Relaxed surfaces of SrCa3O4 (C2/m)

Miller indices refer to the conventional cell with roughly a = 11.5 Å, b = 3.5 Å, c = 6.0 Å, beta = 100.0°. A slab's termination, or an adsorbate's site, needn't be the most stable one. Unless it was free, the lattice is the bulk crystal's, which may come from another functional.

A (31-1) slab with H2O added as an adsorbate (9 Ca, 2 H, 13 O and 3 Sr atoms), relaxed in r2SCAN with the first 8 atoms held:
27
Lattice="6.925 0 0 -3.4522 6.913 0 0 0 20.4227" pbc="T T F"
Sr -1.722 5.18 6.398
O 6.863 0.039 6.501
O 3.506 0.04 6.618
Ca 5.182 1.708 6.595
Ca 1.741 1.772 6.599
O 0.057 3.418 6.602
O 3.408 3.432 6.599
Ca 1.722 5.173 6.612
Ca 3.473 3.443 8.948
Ca -0.004 3.467 8.947
Sr 0.003 0.006 8.973
Ca 3.46 0.004 8.967
O 1.775 1.764 8.971
O 5.145 1.766 8.957
O -1.677 5.142 8.967
O 1.696 5.153 8.952
Ca 1.746 1.847 11.346
O 0.043 3.474 11.299
O 3.413 3.494 11.293
Ca -1.71 5.132 11.312
Ca 1.727 5.153 11.333
O 0.001 6.836 11.314
O 3.478 6.827 11.44
Sr 5.183 1.733 11.554
H 2.562 0.085 12.743
H 0.966 0.087 12.793
O 1.787 0.296 13.346

A (31-1) slab with H2O added as an adsorbate (9 Ca, 2 H, 13 O and 3 Sr atoms), relaxed in r2SCAN with the first 8 atoms held:
27
Lattice="6.925 0 0 -3.4522 6.913 0 0 0 20.4227" pbc="T T F"
Sr -1.722 5.18 6.398
O 6.863 0.039 6.501
O 3.506 0.04 6.618
Ca 5.182 1.708 6.595
Ca 1.741 1.772 6.599
O 0.057 3.418 6.602
O 3.408 3.432 6.599
Ca 1.722 5.173 6.612
Ca -0.008 3.46 8.949
Ca 3.462 0.008 8.952
O 1.774 1.764 8.971
O 5.147 1.77 8.954
Ca 3.471 3.448 8.968
O -1.679 5.143 8.971
O 1.693 5.151 8.955
Sr 3.466 6.908 8.969
Ca 1.753 1.74 11.321
O 0.043 3.486 11.301
O 3.417 3.482 11.332
Ca -1.661 5.199 11.327
O -0.023 6.873 11.281
O 0.106 0.022 11.429
Ca 1.638 5.137 11.353
Sr 5.19 1.735 11.552
H 3.419 6.022 12.739
H 3.361 4.428 12.827
O 3.243 5.247 13.376

A (31-1) slab with H2O added as an adsorbate (9 Ca, 2 H, 13 O and 3 Sr atoms), relaxed in r2SCAN with the first 8 atoms held:
27
Lattice="6.925 0 0 -3.4522 6.913 0 0 0 20.4227" pbc="T T F"
Sr -1.722 5.18 6.398
O 6.863 0.039 6.501
O 3.506 0.04 6.618
Ca 5.182 1.708 6.595
Ca 1.741 1.772 6.599
O 0.057 3.418 6.602
O 3.408 3.432 6.599
Ca 1.722 5.173 6.612
Sr 3.461 6.912 8.95
Ca 3.479 0.001 8.951
O 1.763 1.777 8.963
O 5.157 1.764 8.959
Ca 0 3.459 8.96
Ca 3.477 3.457 8.967
O -1.686 5.131 8.965
O 1.703 5.157 8.964
O -0.095 6.891 11.213
Ca 1.807 1.801 11.275
O 3.421 3.52 11.339
Ca -1.633 5.137 11.287
O 0.229 0.011 11.415
O 0.047 3.466 11.351
Ca 1.644 5.132 11.502
Sr 5.115 1.71 11.676
H 3.303 6.796 12.333
O 2.099 6.625 13.311
H 2.22 6.497 14.252

A (31-1) slab with H2O added as an adsorbate (9 Ca, 2 H, 13 O and 3 Sr atoms), relaxed in r2SCAN with the first 8 atoms held:
27
Lattice="6.925 0 0 -3.4522 6.913 0 0 0 20.4227" pbc="T T F"
Sr -1.722 5.18 6.398
O 6.863 0.039 6.501
O 3.506 0.04 6.618
Ca 5.182 1.708 6.595
Ca 1.741 1.772 6.599
O 0.057 3.418 6.602
O 3.408 3.432 6.599
Ca 1.722 5.173 6.612
Sr -0.001 0.013 8.943
Ca -0.008 3.448 8.933
Ca 3.462 0.034 8.984
O 1.772 1.759 8.986
O 5.156 1.763 8.951
Ca 3.475 3.426 8.972
O -1.693 5.149 8.964
O 1.701 5.156 8.952
O 0.025 3.525 11.218
Ca -1.641 5.136 11.281
Ca 1.661 5.102 11.292
O -0.035 6.873 11.327
O 3.419 3.488 11.351
O 3.466 6.691 11.399
Ca 1.777 1.827 11.472
Sr 5.203 1.788 11.686
H 0.131 0.168 12.319
O 0.32 1.364 13.306
H 0.462 1.21 14.24

A (31-1) slab with NH3 added as an adsorbate (9 Ca, 3 H, 1 N, 12 O and 3 Sr atoms), relaxed in r2SCAN with the first 8 atoms held:
28
Lattice="6.925 0 0 -3.4522 6.913 0 0 0 20.4227" pbc="T T F"
Sr -1.722 5.18 6.398
O 6.863 0.039 6.501
O 3.506 0.04 6.618
Ca 5.182 1.708 6.595
Ca 1.741 1.772 6.599
O 0.057 3.418 6.602
O 3.408 3.432 6.599
Ca 1.722 5.173 6.612
O 1.696 5.152 8.948
Sr 0.005 0.006 8.973
Ca 3.455 0.005 8.961
O 1.772 1.763 8.969
O 5.147 1.767 8.956
Ca 3.466 3.442 8.953
Ca 0.003 3.464 8.953
O -1.679 5.143 8.96
O 0.04 3.483 11.311
O 3.415 3.496 11.305
Ca 1.721 5.145 11.319
Ca -1.699 5.177 11.294
O -0.032 6.855 11.304
Ca 1.77 1.79 11.382
Sr 5.178 1.736 11.504
O 3.488 6.818 11.463
H 0.7 0.347 13.156
N 1.334 0.903 13.77
H 2.109 0.309 14.043
H 0.839 1.167 14.613

A (31-1) slab with NH3 added as an adsorbate (9 Ca, 3 H, 1 N, 12 O and 3 Sr atoms), relaxed in r2SCAN with the first 8 atoms held:
28
Lattice="6.925 0 0 -3.4522 6.913 0 0 0 20.4227" pbc="T T F"
Sr -1.722 5.18 6.398
O 6.863 0.039 6.501
O 3.506 0.04 6.618
Ca 5.182 1.708 6.595
Ca 1.741 1.772 6.599
O 0.057 3.418 6.602
O 3.408 3.432 6.599
Ca 1.722 5.173 6.612
O 5.149 1.771 8.942
Ca 3.466 0.008 8.959
Sr 6.917 0.007 8.973
O 1.773 1.763 8.971
Ca 3.48 3.443 8.958
Ca -0.013 3.462 8.955
O -1.68 5.145 8.967
O 1.696 5.152 8.954
Ca 1.754 1.751 11.298
O 0.064 3.483 11.317
O 3.398 3.5 11.318
Ca 1.716 5.134 11.306
Ca -1.692 5.196 11.313
O -0.032 6.87 11.298
O -3.363 6.856 11.46
Sr 5.166 1.757 11.6
H 6.599 0.261 13.267
N 6.079 0.743 14.033
H 5.587 0.044 14.576
H -0.169 1.167 14.656

A (31-1) slab with NH3 added as an adsorbate (9 Ca, 3 H, 1 N, 12 O and 3 Sr atoms), relaxed in r2SCAN with the first 8 atoms held:
28
Lattice="6.925 0 0 -3.4522 6.913 0 0 0 20.4227" pbc="T T F"
Sr -1.722 5.18 6.398
O 6.863 0.039 6.501
O 3.506 0.04 6.618
Ca 5.182 1.708 6.595
Ca 1.741 1.772 6.599
O 0.057 3.418 6.602
O 3.408 3.432 6.599
Ca 1.722 5.173 6.612
O 1.692 5.154 8.948
Sr 0.005 0.007 8.973
Ca 3.457 0.006 8.966
O 1.778 1.764 8.971
O 5.15 1.767 8.958
Ca 3.471 3.441 8.953
Ca -0.001 3.467 8.953
O -1.682 5.144 8.962
O 0.048 3.484 11.309
O 3.423 3.5 11.304
Ca 1.724 5.148 11.316
Ca -1.71 5.173 11.297
O -0.024 6.848 11.321
Ca 1.759 1.805 11.372
Sr 5.185 1.734 11.519
O 3.489 6.828 11.453
H 0.878 0.229 13.193
H 2.504 0.189 13.468
N 1.65 0.692 13.703
H 1.491 0.648 14.699

A (31-1) slab with NH3 added as an adsorbate (9 Ca, 3 H, 1 N, 12 O and 3 Sr atoms), relaxed in r2SCAN with the first 8 atoms held:
28
Lattice="6.925 0 0 -3.4522 6.913 0 0 0 20.4227" pbc="T T F"
Sr -1.722 5.18 6.398
O 6.863 0.039 6.501
O 3.506 0.04 6.618
Ca 5.182 1.708 6.595
Ca 1.741 1.772 6.599
O 0.057 3.418 6.602
O 3.408 3.432 6.599
Ca 1.722 5.173 6.612
O 5.149 1.771 8.942
Ca 3.467 0.008 8.959
Sr 6.917 0.007 8.973
O 1.774 1.762 8.97
Ca 3.481 3.443 8.959
Ca -0.012 3.463 8.956
O -1.68 5.145 8.968
O 1.696 5.152 8.953
Ca 1.755 1.749 11.299
O 0.065 3.483 11.319
O 3.399 3.501 11.317
Ca 1.719 5.136 11.308
Ca -1.691 5.195 11.315
O -0.032 6.87 11.299
O -3.362 6.855 11.461
Sr 5.167 1.756 11.599
H 6.624 0.301 13.289
N 6.109 0.798 14.046
H 5.65 0.107 14.626
H -0.138 1.267 14.634

A (31-1) slab (9 Ca, 12 O and 3 Sr atoms), relaxed in r2SCAN with the first 8 atoms held:
24
Lattice="6.925 0 0 -3.4522 6.913 0 0 0 20.4227" pbc="T T F"
Sr -1.722 5.18 6.398
O 6.863 0.039 6.501
O 3.506 0.04 6.618
Ca 5.182 1.708 6.595
Ca 1.741 1.772 6.599
O 0.057 3.418 6.602
O 3.408 3.432 6.599
Ca 1.722 5.173 6.612
Sr 0 0.002 8.962
Ca 3.461 0.001 8.963
O 1.779 1.764 8.97
O 5.151 1.77 8.954
Ca 3.477 3.444 8.962
Ca -0.006 3.472 8.962
O -1.682 5.144 8.97
O 1.691 5.152 8.953
Ca 1.747 1.744 11.313
O 0.062 3.485 11.325
O 3.412 3.498 11.322
Ca 1.729 5.145 11.325
Ca -1.711 5.207 11.329
O -0.036 6.877 11.306
O -3.393 6.876 11.423
Sr 5.192 1.735 11.527
